Relaxed structures: Fm-3m Ag(100) on Cmc21 Al4CO4(010)

6 cells of Ag(100) on 1 of Al4CO4(010), with [011] along [100]; the film is strained by +4.8% and −0.7% in the plane and −2.8% along its normal. The learned potential PET-MAD placed the film on the substrate, for up to three pairs of terminations. DFT then relaxed up to 6 Å on each side of the interface, with the rest of the substrate held and the rest of the film rigid, and the same atoms of each slab alone.

The interface (Ag36Al40C10O40), relaxed in r2SCAN+rVV10:
126
Lattice="5.7319 0 0 0 9.0732 0 0 0 46.08" pbc="T T F"
O 2.862 0.694 6.714
C 5.728 2.744 7.228
Al 1.529 1.727 7.493
Al 4.195 1.728 7.492
Al 2.863 8.577 8.168
O 2.862 2.646 8.323
Al 0.001 4.031 8.535
O 1.36 0.247 8.595
O 4.367 0.248 8.594
O 2.864 7.087 9.145
O 1.375 4.737 9.436
O 4.356 4.735 9.437
Al 5.729 9.025 9.604
Al 2.865 3.7 9.712
Al 1.549 6.362 10.22
Al 4.18 6.361 10.22
C 5.729 7.387 10.619
O 5.731 1.394 10.655
O 2.864 5.92 11.427
C 2.865 2.945 11.507
Al 1.32 1.898 11.799
Al 4.411 1.9 11.8
Al 0 8.337 12.32
O 1.462 0.299 12.623
O 4.27 0.299 12.623
O 0 2.708 12.687
Al 2.866 4.527 12.665
O 1.462 4.835 13.743
O 4.27 4.835 13.743
O 0 7.245 13.68
Al 2.866 9.064 13.702
Al 0 3.8 14.047
Al 1.311 6.432 14.584
Al 4.421 6.432 14.584
O 2.866 1.405 14.832
C 2.866 7.48 14.84
C 0 2.943 15.777
O 0 5.942 15.785
Al 1.555 1.895 16.032
Al 4.177 1.895 16.032
Al 2.866 8.337 16.57
O 1.404 0.299 16.873
O 4.327 0.299 16.873
O 2.866 2.708 16.937
Al 0 4.527 16.915
O 2.866 7.245 17.93
O 1.404 4.835 17.994
O 4.327 4.835 17.994
Al 0 9.064 17.952
Al 2.866 3.8 18.297
Al 1.555 6.432 18.834
Al 4.177 6.432 18.834
O 0 1.405 19.082
C 0 7.48 19.09
C 2.866 2.943 20.027
O 2.866 5.942 20.035
Al 1.311 1.895 20.282
Al 4.421 1.895 20.282
Al 0 8.337 20.82
O 1.462 0.299 21.123
O 4.27 0.299 21.123
O 0 2.708 21.187
Al 2.866 4.527 21.165
O 1.462 4.835 22.244
O 4.27 4.835 22.244
O 0 7.245 22.18
Al 2.866 9.064 22.202
Al 0 3.787 22.545
Al 1.313 6.427 23.081
Al 4.419 6.427 23.081
C 2.866 7.482 23.34
O 2.866 1.377 23.411
C 0 2.87 24.24
O 0 5.92 24.261
Al 1.565 1.885 24.619
Al 4.168 1.884 24.619
Al 2.866 8.318 25.082
Al 0.001 4.451 25.333
O 1.388 0.263 25.427
O 4.345 0.263 25.426
O 2.866 2.619 25.619
O 1.388 4.728 26.362
O 4.345 4.728 26.361
O 2.866 7.177 26.395
Al 0 8.809 26.381
Al 2.867 3.832 26.971
Al 1.546 6.286 27.238
Al 4.186 6.286 27.238
C 0 7.359 27.584
O 2.866 5.437 28.173
Ag 1.451 2.149 29.23
Ag 4.268 2.15 29.225
Ag 1.408 8.273 29.354
Ag 4.322 8.274 29.353
Ag 1.367 4.945 29.924
Ag 4.362 4.944 29.924
Ag 2.864 0.533 31.338
Ag 5.73 0.567 31.405
Ag 2.865 6.774 31.451
Ag 5.731 6.763 31.5
Ag 2.864 3.348 31.584
Ag 5.73 3.333 31.579
Ag 1.438 5.078 33.41
Ag 4.291 5.078 33.41
Ag 1.438 1.956 33.522
Ag 4.29 1.956 33.522
Ag 1.432 8.112 33.495
Ag 4.296 8.112 33.495
Ag 2.864 0.506 35.46
Ag 5.73 0.506 35.46
Ag 2.864 3.531 35.46
Ag 5.73 3.531 35.46
Ag 2.864 6.555 35.46
Ag 5.73 6.555 35.46
Ag 1.428 2.017 37.453
Ag 4.294 2.017 37.453
Ag 1.428 5.042 37.453
Ag 4.294 5.042 37.453
Ag 1.428 8.066 37.453
Ag 4.294 8.066 37.453
Ag 2.86 0.506 39.396
Ag 5.726 0.506 39.396
Ag 2.86 3.531 39.396
Ag 5.726 3.531 39.396
Ag 2.86 6.555 39.396
Ag 5.726 6.555 39.396

The strained slab of Fm-3m Ag(100) alone (Ag36), relaxed in r2SCAN+rVV10:
36
Lattice="5.7319 0 0 0 9.0732 0 0 0 23.04" pbc="T T F"
Ag 1.429 2.006 6.595
Ag 4.295 2.006 6.595
Ag 1.429 5.03 6.595
Ag 4.295 5.03 6.595
Ag 1.429 8.055 6.595
Ag 4.295 8.055 6.595
Ag 2.864 0.493 8.539
Ag 5.729 0.493 8.539
Ag 2.864 3.517 8.539
Ag 5.729 3.517 8.539
Ag 2.864 6.541 8.539
Ag 5.729 6.541 8.539
Ag 1.432 2.004 10.531
Ag 4.298 2.004 10.531
Ag 1.432 5.029 10.531
Ag 4.298 5.029 10.531
Ag 1.432 8.053 10.531
Ag 4.298 8.053 10.531
Ag 0 0.492 12.509
Ag 2.866 0.492 12.509
Ag 0 3.516 12.509
Ag 2.866 3.516 12.509
Ag 0 6.541 12.509
Ag 2.866 6.541 12.509
Ag 1.43 2.003 14.502
Ag 4.296 2.003 14.502
Ag 1.43 5.027 14.502
Ag 4.296 5.027 14.502
Ag 1.43 8.052 14.502
Ag 4.296 8.052 14.502
Ag 2.862 0.492 16.445
Ag 5.728 0.492 16.445
Ag 2.862 3.516 16.445
Ag 5.728 3.516 16.445
Ag 2.862 6.54 16.445
Ag 5.728 6.54 16.445
